Relaxed structures: P42/mnm TaO2(110) on Pm-3m VTc(111)

4 cells of TaO2(110) on 5 of VTc(111), with [1-1-1] along [1-21]; the film is strained by +1.8% and −4.0% in the plane and +0.7% along its normal. The learned potential PET-MAD placed the film on the substrate, for up to three pairs of terminations. DFT then relaxed up to 6 Å on each side of the interface, with the rest of the substrate held and the rest of the film rigid, and the same atoms of each slab alone.

The interface (64 O, 32 Ta, 35 Tc and 35 V atoms), relaxed in r2SCAN+rVV10:
166
Lattice="0 7.3561 0 -10.6176 -3.678 0 0 0 38.4" pbc="T T F"
V -10.616 -1.227 6.684
V -6.368 -1.227 6.684
V -8.492 2.451 6.684
V -4.245 2.451 6.684
V -2.121 6.129 6.684
Tc -8.495 -2.453 7.422
Tc -6.372 1.225 7.422
Tc -2.125 1.225 7.422
Tc -4.248 4.904 7.422
Tc -0.001 4.904 7.422
V -10.616 -3.678 8.124
V -8.492 0 8.124
V -4.245 0 8.124
V -6.369 3.678 8.124
V -2.122 3.678 8.124
Tc -6.371 -1.227 9.045
Tc -8.495 2.451 9.045
Tc -4.248 2.451 9.045
Tc -0.001 2.451 9.045
Tc -2.124 6.129 9.045
V -8.495 -2.453 9.935
V -6.372 1.225 9.935
V -2.124 1.225 9.935
V -4.248 4.903 9.935
V -0.001 4.903 9.935
Tc -8.495 -0.001 10.763
Tc -4.247 -0.001 10.763
Tc 0 -0.001 10.763
Tc -6.371 3.677 10.763
Tc -2.124 3.677 10.763
V -6.37 -1.226 11.632
V -8.494 2.452 11.632
V -4.247 2.452 11.632
V 0 2.452 11.632
V -2.123 6.13 11.632
Tc -8.49 -2.459 12.508
Tc -6.372 1.222 12.516
Tc -2.126 1.23 12.507
Tc -4.25 4.905 12.504
Tc -0.004 4.904 12.509
V -10.608 -3.671 13.395
V -8.499 -0.011 13.373
V -4.255 -0.005 13.372
V -6.366 3.669 13.388
V -2.126 3.686 13.378
Tc -10.614 -1.232 14.213
Tc -6.364 -1.23 14.241
Tc -8.492 2.423 14.235
Tc -4.242 2.451 14.215
Tc -2.128 6.145 14.209
V -8.474 -2.471 15.103
V -6.372 1.196 15.105
V -2.144 1.216 15.062
V -4.259 4.926 15.105
V -0.012 4.919 15.085
Tc -8.485 -0.06 15.936
Tc -4.231 -0.001 15.933
Tc -0.035 -0.008 15.948
Tc -6.357 3.677 15.912
Tc -2.122 3.711 15.903
V -4.229 2.507 16.767
V -0.098 2.484 16.765
V -2.159 6.212 16.819
V -8.475 2.282 16.864
V -6.276 -1.25 16.979
Tc -8.528 -2.616 17.527
Tc -10.51 1.147 17.646
Tc -6.358 1.198 17.566
Tc -4.201 4.805 17.561
Tc -2.146 1.534 17.722
O -7.777 3.101 18.592
Ta -8.654 -0.414 18.703
O -2.713 5.932 18.687
O -5.398 -1.455 18.948
O -10.063 -3.448 18.997
Ta -1.206 -0.382 19.502
Ta -0.929 3.205 19.616
Ta -6.449 4.273 19.601
Ta -3.884 2.278 19.713
O -0.254 5.187 19.733
O -1.948 1.421 19.849
O -5.825 2.314 19.921
O -9.893 -1.137 20.053
Ta -6.206 0.218 20.062
Ta -9.085 2.604 20.101
O -7.36 -1.306 20.25
O -8.114 1.006 20.154
O -4.266 0.227 20.257
O -2.757 3.865 20.303
Ta -3.803 5.537 20.362
O -7.775 3.672 21.195
O -2.182 6.323 21.24
O -5.391 4.858 21.338
O -10.378 3.298 21.41
O -3.797 2.099 21.83
O -1.058 2.878 21.91
O -6.385 0.88 22.041
O -9.081 0.176 22.246
Ta -7.804 4.166 23.19
Ta -2.531 6.058 23.195
Ta -10.538 -0.34 23.345
Ta -2.475 2.278 23.339
Ta -10.29 3.33 23.332
Ta -4.942 5.133 23.272
O -9.539 -2.138 23.423
O -6.892 -1.37 23.414
O -4.375 -0.292 23.407
Ta -7.665 0.444 23.442
O -1.55 0.547 23.405
Ta -4.978 1.59 23.36
O -5.943 3.295 23.441
O -0.616 5.171 23.406
O -3.084 4.152 23.478
O -8.498 2.318 23.55
O -9.048 0.076 24.878
O -6.393 0.996 24.878
O -3.739 1.915 24.878
O -1.085 2.835 24.878
O -10.374 3.296 25.357
O -7.72 4.216 25.357
O -5.066 5.135 25.357
O -2.411 6.055 25.357
Ta -9.047 3.755 26.82
Ta -6.392 4.674 26.82
Ta -3.738 5.594 26.82
Ta -1.083 6.513 26.82
Ta -9.045 0.078 26.905
Ta -6.391 0.997 26.905
Ta -3.736 1.917 26.905
Ta -1.082 2.836 26.905
O -9.862 -1.796 26.971
O -7.208 -0.876 26.971
O -4.553 0.043 26.971
O -1.899 0.963 26.971
O -8.231 1.95 26.974
O -5.576 2.87 26.974
O -2.922 3.789 26.974
O -0.267 4.709 26.974
O -10.373 3.295 28.379
O -7.719 4.214 28.379
O -5.064 5.134 28.379
O -2.41 6.053 28.379
O -9.044 0.07 29.058
O -6.389 0.99 29.058
O -3.735 1.909 29.058
O -1.081 2.829 29.058
Ta -10.37 3.293 30.223
Ta -7.715 4.213 30.223
Ta -5.061 5.132 30.223
Ta -2.406 6.052 30.223
Ta -10.369 -0.391 30.563
Ta -7.715 0.529 30.563
Ta -5.06 1.448 30.563
Ta -2.406 2.368 30.563
O -9.542 -2.293 30.704
O -6.888 -1.373 30.704
O -4.234 -0.454 30.704
O -1.579 0.466 30.704
O -8.545 2.434 30.685
O -5.891 3.353 30.685
O -3.236 4.273 30.685
O -0.582 5.192 30.685
O -9.046 0.08 31.84
O -6.391 1 31.84
O -3.737 1.919 31.84
O -1.083 2.839 31.84

The strained slab of P42/mnm TaO2(110) alone (64 O and 32 Ta atoms), relaxed in r2SCAN+rVV10:
96
Lattice="0 7.3561 0 -10.6176 -3.678 0 0 0 26.88" pbc="T T F"
O -5.05 5.211 6.625
O -2.407 5.915 6.655
O -10.448 3.408 6.844
O -7.727 4.33 6.829
O -4.646 0.298 7.916
O -9.943 -1.549 7.952
O -7.237 -0.759 8.006
O -1.957 1.066 7.954
O -8.294 2.022 7.995
O -5.552 2.83 7.975
Ta -9.107 3.96 8.005
Ta -6.21 4.745 8.01
O -0.256 4.655 8.004
Ta -1.26 6.455 8.008
O -3 3.861 8.11
Ta -3.829 5.837 8.126
Ta -8.997 0.194 8.448
Ta -6.53 1.077 8.361
Ta -1.218 2.899 8.364
Ta -3.691 2.029 8.462
O -10.374 3.395 9.576
O -7.771 4.29 9.577
O -5.141 5.195 9.667
O -2.362 6.1 9.664
O -6.387 1.086 10.205
O -1.066 2.897 10.205
O -9.083 0.136 10.286
O -3.771 1.948 10.296
Ta -10.297 3.394 11.585
Ta -7.829 4.246 11.593
O -9.565 -2.055 11.737
O -6.929 -1.264 11.717
O -4.258 -0.212 11.746
O -1.607 0.565 11.7
O -8.556 2.334 11.706
O -5.906 3.387 11.714
O -3.251 4.157 11.709
Ta -4.986 5.237 11.69
O -0.574 5.228 11.726
Ta -2.521 6.069 11.692
Ta -10.478 -0.284 11.819
Ta -7.647 0.561 11.811
Ta -5.175 1.561 11.819
Ta -2.329 2.391 11.811
O -9.065 0.14 13.288
O -6.41 1.059 13.288
O -3.756 1.979 13.288
O -1.102 2.898 13.288
O -10.391 3.359 13.768
O -7.737 4.279 13.768
O -5.083 5.198 13.768
O -2.428 6.118 13.768
Ta -9.064 3.818 15.231
Ta -6.409 4.738 15.231
Ta -3.755 5.657 15.231
Ta -1.1 6.577 15.231
Ta -9.062 0.141 15.316
Ta -6.408 1.061 15.316
Ta -3.753 1.98 15.316
Ta -1.099 2.9 15.316
O -9.879 -1.733 15.382
O -7.225 -0.813 15.382
O -4.571 0.106 15.382
O -1.916 1.026 15.382
O -8.248 2.014 15.384
O -5.593 2.933 15.384
O -2.939 3.853 15.384
O -0.284 4.772 15.384
O -10.39 3.358 16.79
O -7.736 4.278 16.79
O -5.082 5.197 16.79
O -2.427 6.117 16.79
O -9.061 0.133 17.469
O -6.406 1.053 17.469
O -3.752 1.972 17.469
O -1.097 2.892 17.469
Ta -10.387 3.357 18.634
Ta -7.732 4.276 18.634
Ta -5.078 5.196 18.634
Ta -2.423 6.115 18.634
Ta -10.386 -0.327 18.973
Ta -7.731 0.592 18.973
Ta -5.077 1.512 18.973
Ta -2.423 2.431 18.973
O -9.559 -2.229 19.115
O -6.905 -1.31 19.115
O -4.25 -0.39 19.115
O -1.596 0.529 19.115
O -8.562 2.497 19.095
O -5.908 3.416 19.095
O -3.253 4.336 19.095
O -0.599 5.255 19.095
O -9.063 0.143 20.251
O -6.408 1.063 20.251
O -3.754 1.982 20.251
O -1.1 2.902 20.251

The interface (64 O, 32 Ta, 35 Tc and 35 V atoms), relaxed in r2SCAN+rVV10:
166
Lattice="0 7.3561 0 -10.6176 -3.678 0 0 0 38.4" pbc="T T F"
Tc -8.494 -2.46 6.66
Tc -6.37 1.218 6.66
Tc -2.123 1.218 6.66
Tc -4.247 4.896 6.66
Tc 0 4.896 6.66
V -8.493 -0.005 7.381
V -4.246 -0.005 7.381
V -6.37 3.673 7.381
V -2.123 3.673 7.381
V 0.001 7.351 7.381
Tc -6.37 -1.229 8.159
Tc -8.494 2.45 8.159
Tc -4.247 2.449 8.159
Tc 0 2.449 8.159
Tc -2.123 6.127 8.159
V -8.494 -2.453 8.995
V -6.37 1.225 8.995
V -2.123 1.225 8.995
V -4.247 4.903 8.995
V 0 4.903 8.995
Tc -8.494 -0.001 9.891
Tc -4.247 -0.001 9.891
Tc -6.37 3.677 9.891
Tc -2.123 3.677 9.891
Tc 0 7.355 9.891
V -6.37 -1.227 10.742
V -8.494 2.451 10.742
V -4.247 2.451 10.742
V 0 2.451 10.742
V -2.123 6.129 10.742
Tc -8.494 -2.452 11.608
Tc -6.37 1.226 11.608
Tc -2.123 1.226 11.608
Tc -4.247 4.904 11.608
Tc 0 4.904 11.608
V -8.502 0.004 12.477
V -4.23 -0.011 12.5
V -0.01 0.01 12.507
V -6.362 3.679 12.465
V -2.123 3.678 12.497
Tc -6.367 -1.239 13.343
Tc -8.522 2.467 13.334
Tc -4.234 2.435 13.361
Tc -0.022 2.464 13.355
Tc -2.109 6.122 13.377
V -8.515 -2.417 14.193
V -6.347 1.209 14.162
V -2.115 1.229 14.231
V -4.222 4.891 14.217
V -0.031 4.925 14.19
Tc -8.499 0.009 15.005
Tc -6.386 3.649 15.004
Tc -4.205 -0.067 15.082
Tc -0.042 0.042 15.133
Tc -2.122 3.672 15.128
V -8.525 2.456 15.781
V -6.385 -1.26 15.934
V -10.611 -1.156 15.937
V -4.202 2.384 15.961
V -2.104 6.143 16.061
Tc -6.308 1.169 16.702
Tc -10.552 1.253 16.741
Tc -8.489 -2.335 16.812
Tc -4.322 4.73 16.758
Tc -2.176 1.303 16.954
V -6.469 3.539 17.358
V -8.439 0.236 17.484
V -4.276 -0.174 17.676
V -0.041 0.622 17.895
V -1.946 3.695 17.854
O -2.835 5.637 18.131
O -8.041 3.591 18.51
O -0.005 6.119 18.483
O -5.306 4.217 18.693
Ta -6.642 0.157 19.353
Ta -9.453 -0.919 19.497
O -8.558 0.957 19.608
Ta -3.977 1.214 19.624
O -4.82 -0.71 19.704
Ta -1.386 1.873 19.731
O -3.132 3.076 19.679
O -0.665 3.831 19.658
O -10.13 -2.825 19.934
Ta -3.867 4.878 19.932
Ta -1.438 5.775 19.894
O -7.457 -1.626 20.036
O -5.971 1.97 20.01
Ta -9.175 2.788 19.957
Ta -6.724 3.883 20.12
O -2.369 0.118 20.28
O -10.59 2.305 21.381
O -5.191 4.386 21.412
O -8.098 3.255 21.528
O -2.643 5.12 21.471
O -9.367 -0.721 21.779
O -1.405 2.076 21.864
O -6.669 0.173 22.061
O -4.036 1.139 22.107
Ta -10.608 -1.3 23.342
Ta -8.191 -0.27 23.309
Ta -0.075 6.12 23.347
O -9.78 -3.072 23.415
O -7.16 -2.004 23.44
O -1.861 -0.19 23.393
Ta -5.353 0.515 23.385
Ta -2.607 1.691 23.378
Ta -7.825 3.437 23.439
Ta -5.394 4.3 23.377
Ta -2.525 5.266 23.407
O -4.431 -1.215 23.465
O -8.767 1.571 23.482
O -6.056 2.404 23.489
O -3.495 3.421 23.485
O -0.766 4.219 23.498
O -9.312 -0.749 24.907
O -6.657 0.17 24.907
O -4.003 1.09 24.907
O -1.348 2.009 24.907
O -7.984 3.39 25.386
O -5.329 4.31 25.386
O -2.675 5.229 25.386
O -0.021 6.149 25.386
Ta -9.31 2.929 26.849
Ta -6.656 3.849 26.849
Ta -4.002 4.768 26.849
Ta -1.347 5.688 26.849
Ta -9.309 -0.748 26.934
Ta -6.655 0.172 26.934
Ta -4 1.091 26.934
Ta -1.346 2.011 26.934
O -10.126 -2.621 27
O -7.472 -1.702 27
O -4.817 -0.782 27
O -2.163 0.137 27
O -8.494 1.125 27.003
O -5.84 2.044 27.003
O -3.186 2.964 27.003
O -0.531 3.883 27.003
O -7.983 3.389 28.408
O -5.328 4.308 28.408
O -2.674 5.228 28.408
O -0.019 6.147 28.408
O -9.307 -0.755 29.088
O -6.653 0.164 29.088
O -3.999 1.084 29.088
O -1.344 2.003 29.088
Ta -7.979 3.387 30.252
Ta -5.325 4.307 30.252
Ta -2.67 5.226 30.252
Ta -0.016 6.146 30.252
Ta -7.978 -0.297 30.592
Ta -5.324 0.623 30.592
Ta -2.67 1.542 30.592
Ta -0.015 2.462 30.592
O -9.806 -3.118 30.733
O -7.152 -2.199 30.733
O -4.497 -1.279 30.733
O -1.843 -0.36 30.733
O -8.809 1.608 30.714
O -6.154 2.528 30.714
O -3.5 3.447 30.714
O -0.846 4.367 30.714
O -9.31 -0.745 31.87
O -6.655 0.174 31.87
O -4.001 1.094 31.87
O -1.346 2.013 31.87
